Tetragonal AuInGa4Se8 from first principles

This crystal was derived from CuInGa4Se8 (P-42m; itself a constructed crystal) by replacing Cu by Au.

Method
The geometry is from PBEsol (GPAW, 550 eV cutoff) under symmetry constraints. Single-point runs followed with the hybrid HSE06 (VASP). Values from the machine-learned potential PET-OMAD-S and r2SCAN (VASP) follow a separate relaxation.

Computing times, on virtual CPUs of a shared Intel Xeon server
Method | k-points | One run
PBEsol (GPAW) | 6×6×3 | 3.2 min on 2 CPUs
r2SCAN (VASP) | 6×6×3 | not given
TASK (VASP) | 6×6×3 | not given
PBEsol0 (VASP) | 3×3×2 | not given
HSE06 (VASP) | 6×6×4 | not given
PET-OMAD-S | n/a | under 1 s on 1 CPU
One run is the wall time to compute the 14-atom cell from scratch, at fixed geometry with those k-points, plus any analysis of its bands, orbitals and charges, which differs between methods. HSE06 (VASP) takes its exact exchange from every second k-point along each axis.

Properties
Property | Method and value
Band gap (eV) | PBEsol gives 0.13, HSE06 gives 1.02, r2SCAN gives 0.55
Formation energy (eV/atom) | PBEsol gives −0.481, PET-OMAD-S gives −0.476, r2SCAN gives −0.605
Volume per atom (Å³) | PBEsol gives 24.72, PET-OMAD-S gives 24.58, r2SCAN gives 25.45
Bulk modulus (GPa) | PBEsol gives 40, PET-OMAD-S gives 38
Harmonic-mean electron mass (m_e) | r2SCAN gives 0.135
Harmonic-mean hole mass (m_e) | r2SCAN gives 0.84
Shear modulus (GPa) | PBEsol gives 19, PET-OMAD-S gives 21

The hybrid PBEsol0 in the program VASP disagrees on the band gap, giving 1.55 eV. Local-orbital BLYP in the program SIESTA disagrees on the volume per atom, giving 28.96 Å³.

Stability
At 0 K, PBEsol finds no imaginary vibration at the zone centre.

Structure
Tetragonal, P-42m (No. 111), with a = 5.486 Å, c = 11.500 Å
Au 1a (0, 0, 0)
Ga 4m (0, 1/2, 0.2449)
Se 4n (0.216, 0.216, 0.3793), 4n (0.279, 0.721, 0.1216)
In 1b (1/2, 1/2, 1/2)

In has 4 Se at 2.60 Å; Ga has 4 Se at 2.41 to 2.49 Å; Au has 4 Se at 2.58 Å.